Relaxed surfaces of HfTa3C4 (Cmmm)

Miller indices refer to the conventional cell with roughly a = 9.0 Å, b = 6.4 Å, c = 3.2 Å. A slab's termination, or an adsorbate's site, needn't be the most stable one. Unless it was free, the lattice is the bulk crystal's, which may come from another functional.

A (100) slab with C2Ta2 beyond the crystal's formula (C10Hf2Ta8), relaxed in r2SCAN:
20
Lattice="3.1836 0 0 0 6.3717 0 0 0 24.0415" pbc="T T F"
C 0 0 7.47
C 0 3.186 7.476
Ta 1.592 1.602 7.663
Ta 1.592 4.77 7.663
Hf 0 0 9.806
C 1.592 1.622 9.765
Ta 0 3.186 9.777
C 1.592 4.75 9.765
Ta 1.592 1.593 12.021
C 0 3.186 11.99
Ta 1.592 4.779 12.021
C 0 0 12.051
Hf 0 3.186 14.235
Ta 0 0 14.264
C 1.592 1.564 14.276
C 1.592 4.808 14.276
Ta 1.592 1.584 16.378
Ta 1.592 4.788 16.378
C 0 0 16.565
C 0 3.186 16.572

A (100) slab with C2HfTa beyond the crystal's formula (C10Hf3Ta7), relaxed in r2SCAN:
20
Lattice="3.1836 0 0 0 6.3717 0 0 0 23.9891" pbc="T T F"
Hf 0 0 7.542
C 1.592 1.649 7.48
C 1.592 4.723 7.48
Ta 0 3.186 7.655
C 0 0 9.742
C 0 3.186 9.709
Ta 1.592 1.529 9.787
Ta 1.592 4.843 9.787
Ta 0 0 11.995
C 1.592 1.567 11.995
Hf 0 3.186 11.995
C 1.592 4.804 11.995
C 0 0 14.247
Ta 1.592 1.529 14.202
Ta 1.592 4.843 14.202
C 0 3.186 14.28
Ta 0 3.186 16.335
Hf 0 0 16.447
C 1.592 1.649 16.509
C 1.592 4.723 16.509
